Relaxed surfaces of Rb2ZnO2 (Ibam)

Miller indices refer to the conventional cell with roughly a = 6.2 Å, b = 10.9 Å, c = 5.5 Å. A slab's termination, or an adsorbate's site, needn't be the most stable one. Unless it was free, the lattice is the bulk crystal's, which may come from another functional.

A (110) slab (12 O, 12 Rb and 6 Zn atoms), relaxed in r2SCAN+rVV10:
30
Lattice="5.4437 0 0 2.7219 6.2897 0 0 0 32.0817" pbc="T T F"
Rb 5.444 0.291 8.093
O 2.722 0.286 9.272
Rb 5.444 3.721 9.497
O 2.722 4.896 10.203
Zn 4.097 6.25 10.722
Zn 6.79 6.25 10.722
O 5.444 1.384 11.071
Rb 2.722 2.548 11.558
O 5.444 5.88 12.141
Rb 5.444 3.318 13.302
Rb 2.722 5.826 13.437
O 2.722 3.338 14.599
Rb 2.722 0.49 14.942
O 5.444 1.6 15.612
Zn 1.361 3.016 16.041
Zn 4.083 3.016 16.041
O 5.444 4.432 16.47
Rb 2.722 5.543 17.14
O 2.722 2.695 17.483
Rb 2.722 0.206 18.645
Rb 5.444 2.714 18.78
O 5.444 0.152 19.941
Rb 2.722 3.484 20.524
O 5.444 4.648 21.011
Zn 4.069 6.072 21.36
Zn 6.819 6.072 21.36
O 2.722 1.136 21.878
Rb 5.444 2.312 22.585
O 2.722 5.747 22.81
Rb 5.444 5.741 23.989

A (110) slab (12 O, 12 Rb and 6 Zn atoms), relaxed in r2SCAN+rVV10 with the first 10 atoms held:
30
Lattice="5.4437 0 0 2.7219 6.2897 0 0 0 30.7947" pbc="T T F"
Rb 5.444 3.418 13.321
Rb 2.722 5.888 13.39
O 2.722 3.371 14.608
Rb 2.722 0.484 14.968
O 5.444 1.608 15.598
Zn 1.361 3.016 16.041
Zn 4.083 3.016 16.041
O 5.444 4.425 16.483
Rb 2.722 5.548 17.113
O 2.722 2.661 17.474
Rb 2.722 6.227 7.683
Rb 2.722 2.6 7.852
O 2.722 0.369 9.137
Rb 5.444 3.762 9.738
O 2.722 4.854 10.02
Zn 1.345 0.009 10.557
Zn 4.099 0.009 10.557
O 5.444 1.378 11.064
Rb 2.722 2.5 11.784
O 5.444 5.863 11.939
Rb 2.722 0.181 18.75
Rb 5.444 2.64 18.86
O 5.444 0.091 19.956
Rb 2.722 3.498 20.473
O 5.444 4.585 20.895
O 2.722 1.081 21.545
Zn 4.106 6.002 21.451
Zn 6.782 6.002 21.451
O 2.722 5.412 22.582
Rb 5.444 2.475 22.81

A (110) slab (12 O, 12 Rb and 6 Zn atoms), relaxed in r2SCAN+rVV10 with the first 10 atoms held:
30
Lattice="5.4437 0 0 2.7219 6.2897 0 0 0 30.7947" pbc="T T F"
Rb 5.444 3.418 13.321
Rb 2.722 5.888 13.39
O 2.722 3.371 14.608
Rb 2.722 0.484 14.968
O 5.444 1.608 15.598
Zn 1.361 3.016 16.041
Zn 4.083 3.016 16.041
O 5.444 4.425 16.483
Rb 2.722 5.548 17.113
O 2.722 2.661 17.474
Rb 2.722 6.216 7.676
Rb 2.722 2.587 7.853
O 2.722 0.363 9.141
Rb 5.444 3.759 9.734
O 2.722 4.85 10.024
Zn 1.344 0.005 10.559
Zn 4.099 0.005 10.559
O 5.444 1.376 11.067
Rb 2.722 2.497 11.781
O 5.444 5.862 11.943
Rb 2.722 0.184 18.741
Rb 5.444 2.643 18.863
O 5.444 0.08 19.944
Rb 2.722 3.521 20.485
O 5.444 4.601 20.906
Zn 4.109 6.02 21.446
Zn 6.778 6.02 21.446
O 2.722 1.106 21.537
O 2.722 5.505 22.607
Rb 5.444 2.437 22.818

A (010) slab (12 O, 12 Rb and 6 Zn atoms), relaxed in r2SCAN+rVV10:
30
Lattice="5.4437 0 0 0 6.1597 0 0 0 30.2328" pbc="T T F"
Rb 2.722 1.088 7.89
Rb 0 5.072 7.89
O 0 1.994 8.655
O 2.722 4.166 8.655
Zn 1.361 3.08 9.663
Zn 4.083 3.08 9.663
O 2.722 1.979 10.638
O 0 4.181 10.638
Rb 0 0.88 11.306
Rb 2.722 5.28 11.306
Rb 2.722 2.175 13.433
Rb 0 3.985 13.433
O 0 1.077 14.106
O 2.722 5.083 14.106
Zn 1.361 0 15.116
Zn 4.083 0 15.116
O 2.722 1.077 16.127
O 0 5.083 16.127
Rb 0 2.175 16.799
Rb 2.722 3.985 16.799
Rb 2.722 0.88 18.927
Rb 0 5.28 18.927
O 0 1.979 19.595
O 2.722 4.181 19.595
Zn 1.361 3.08 20.569
Zn 4.083 3.08 20.569
O 2.722 1.994 21.578
O 0 4.166 21.578
Rb 0 1.088 22.342
Rb 2.722 5.072 22.342

A (130) slab (16 O, 16 Rb and 8 Zn atoms), relaxed in r2SCAN+rVV10:
40
Lattice="5.4437 0 0 2.7219 10.7445 0 0 0 30.4454" pbc="T T F"
Rb 5.444 4.997 8.088
O 2.722 5.146 9.236
Rb 2.722 7.94 10.003
O 5.444 6.829 10.356
Rb 2.722 2.544 10.64
Zn 1.368 5.361 10.688
Zn 4.075 5.361 10.688
O 5.444 3.945 10.775
Rb 5.444 9.513 11.191
O 2.722 5.741 12.099
O 2.722 10.115 12.198
Rb 5.444 2.544 13.103
O 2.722 1.28 13.193
Rb 5.444 6.301 13.249
Zn 4.074 10.618 13.61
Zn 6.814 10.618 13.61
Rb 2.722 7.892 13.971
O 5.444 9.183 13.972
Rb 2.722 4.031 14.307
O 5.444 0.332 15.006
O 5.444 4.663 15.439
Rb 2.722 0.965 16.138
O 2.722 6.558 16.473
Rb 5.444 7.848 16.474
Zn 1.352 5.123 16.835
Zn 4.092 5.123 16.835
Rb 2.722 9.44 17.197
Rb 5.444 2.451 17.343
O 2.722 3.716 17.252
O 5.444 5.625 18.247
O 5.444 10 18.347
Rb 2.722 6.228 19.255
O 5.444 1.051 19.67
Rb 2.722 2.452 19.805
Zn 4.09 10.379 19.757
Zn 6.797 10.379 19.757
O 2.722 8.912 20.089
Rb 5.444 7.8 20.442
O 5.444 10.594 21.21
Rb 0 -0.001 22.358

A (100) slab (16 O, 16 Rb and 8 Zn atoms), relaxed in r2SCAN+rVV10:
40
Lattice="5.4437 0 0 0 10.968 0 0 0 28.2194" pbc="T T F"
Rb 0.278 4.01 8.513
Rb 2.444 6.958 8.513
Zn 1.361 0 8.795
O 0.397 1.42 9.063
O 2.325 9.548 9.063
O 2.694 4.534 9.893
O 0.028 6.434 9.893
Rb 3.256 1.968 10.029
Rb 4.91 9 10.029
Zn 4.083 5.484 10.922
Zn 1.361 5.484 11.066
Rb 0.336 1.715 11.952
Rb 2.386 9.253 11.952
O 5.419 4.487 12.093
O 2.746 6.481 12.093
O 2.715 1.023 13.042
O 0.006 9.945 13.042
Rb 2.886 3.819 13.217
Rb 5.279 7.149 13.217
Zn 4.083 0 13.995
Zn 1.361 0 14.224
Rb 0.165 3.819 15.002
Rb 2.557 7.149 15.002
O 5.437 1.023 15.178
O 2.728 9.945 15.178
O 2.698 4.487 16.126
O 0.024 6.481 16.126
Rb 3.058 1.715 16.268
Rb 5.108 9.253 16.268
Zn 4.083 5.484 17.154
Zn 1.361 5.484 17.298
Rb 0.534 1.968 18.191
Rb 2.188 9 18.191
O 5.416 4.534 18.326
O 2.75 6.434 18.326
O 3.119 1.42 19.157
O 5.047 9.548 19.157
Zn 4.083 0 19.425
Rb 3 4.01 19.706
Rb 5.166 6.958 19.706

A (121) slab (16 O, 16 Rb and 8 Zn atoms), relaxed in r2SCAN+rVV10 with the first 14 atoms held:
40
Lattice="6.8533 0 0 0.6061 8.1981 0 0 0 28.6887" pbc="T T F"
O 3.936 4.83 12.247
O 3.216 0.064 12.74
O 1.237 6.837 12.676
O 0.516 2.071 13.169
Zn 1.383 0.295 13.526
Rb 6.246 4.787 13.821
Rb 3.166 2.701 14.193
Rb 5.978 7.974 14.496
Rb 2.898 5.888 14.868
Zn 0.302 2.182 15.163
O 1.168 0.406 15.519
O 5.322 2.413 15.949
O 1.054 3.838 16.013
O 5.208 5.845 16.442
Rb 4.909 7.287 7.948
Rb 1.595 4.775 8.155
Zn 5.198 2.736 8.884
O 5.815 1.008 9.038
O 5.924 4.51 9.312
O 3.335 3.139 9.411
O 3.173 6.447 9.868
Rb 1.651 0.886 10.043
Zn 4.144 4.757 10.232
Rb 6.194 7.014 10.878
Rb 1.336 4.002 11.348
Rb 5.003 1.978 11.713
Zn 3.074 6.629 11.869
Zn 6.07 4.046 16.819
Rb 3.534 0.499 16.975
Rb 0.955 6.673 17.341
Rb 2.95 3.661 17.811
Zn 5 5.918 18.456
Rb 6.887 1.591 18.646
O 5.971 4.228 18.821
O 5.809 7.536 19.277
O 3.22 6.165 19.377
O 2.722 1.469 19.65
Zn 3.946 7.939 19.804
Rb 0.696 5.9 20.534
Rb 4.235 3.388 20.741

A (101) slab (12 O, 12 Rb and 6 Zn atoms), relaxed in r2SCAN+rVV10 with the first 10 atoms held:
30
Lattice="6.8533 0 0 -1.9232 6.578 0 0 0 26.9386" pbc="T T F"
Rb -0.369 2.313 12.029
O 4.175 3.884 12.142
Zn 4.39 5.857 12.45
O 1.293 0.038 12.757
Rb 1.526 4.841 12.87
Rb 3.405 1.737 14.069
O 3.637 6.54 14.182
Zn 0.541 0.721 14.489
O 0.755 2.694 14.797
Rb 5.299 4.265 14.91
Rb 2.293 5.846 7.848
O 2.153 0.958 8.268
Zn 2.742 2.647 8.494
Rb -0.419 1.982 8.643
O 4.189 3.784 8.703
Rb -0.718 5.406 9.706
O 1.558 3.672 9.895
Zn 3.318 4.43 10.416
O 3.553 6.399 10.704
Rb 3.143 1.232 10.992
Rb 1.787 5.346 15.947
O 1.378 0.179 16.235
Zn 1.612 2.148 16.523
O 3.372 2.905 17.044
Rb 5.648 1.172 17.233
O 0.741 2.794 18.236
Rb 5.349 4.596 18.295
Zn 2.188 3.931 18.445
O 2.777 5.62 18.671
Rb 2.637 0.732 19.091

A (112) slab (20 O, 20 Rb and 10 Zn atoms), relaxed in r2SCAN+rVV10 with the first 16 atoms held:
50
Lattice="6.8533 0 0 -0.845 11.0516 0 0 0 28.4395" pbc="T T F"
O -0.451 7 12.358
Rb 1.211 9.383 12.521
O 5.017 2.601 12.806
O 3.52 10.801 13.206
Rb 0.473 4.02 13.491
O 2.135 6.403 13.654
Rb 0.162 0.37 14.235
Zn 4.151 1.469 14.22
Zn 0.302 6.995 14.22
Rb 4.291 8.095 14.204
O 2.318 2.062 14.786
Rb 3.979 4.444 14.949
O 0.087 8.715 15.234
O 6.289 5.863 15.634
Rb 2.397 10.133 15.919
O 4.903 1.465 16.082
Rb 3.311 2.921 8.295
O 1.223 1.347 8.657
Rb 2.061 10.303 8.895
O 4.428 5.404 8.979
Rb 6.56 3.662 9.217
Rb -0.364 7.097 9.321
Zn 6.702 0.671 9.631
Zn 2.881 6.149 9.582
O 4.809 0.913 9.872
O 2.15 7.727 10.337
O 1.659 4.9 10.592
Rb 4.505 9.015 11.19
O 0.231 0.112 11.465
Rb 2.363 1.97 11.472
Zn 5.285 0.942 11.827
Rb 4.447 5.074 11.842
Zn 1.398 6.436 11.803
Zn 3.055 2.029 16.636
Rb 0.005 3.39 16.597
Zn 6.021 7.523 16.613
Rb 2.089 6.494 16.968
O 4.221 8.352 16.975
Rb 5.956 10.501 17.249
O 2.794 3.564 17.848
O 2.303 0.738 18.103
O -0.357 7.551 18.567
Zn 4.604 7.793 18.808
Zn 1.572 2.316 18.857
Rb 4.817 1.367 19.119
Rb 4.746 4.802 19.223
O 0.025 3.061 19.461
Rb 1.547 9.213 19.544
O 3.229 7.118 19.783
Rb 1.142 5.543 20.145
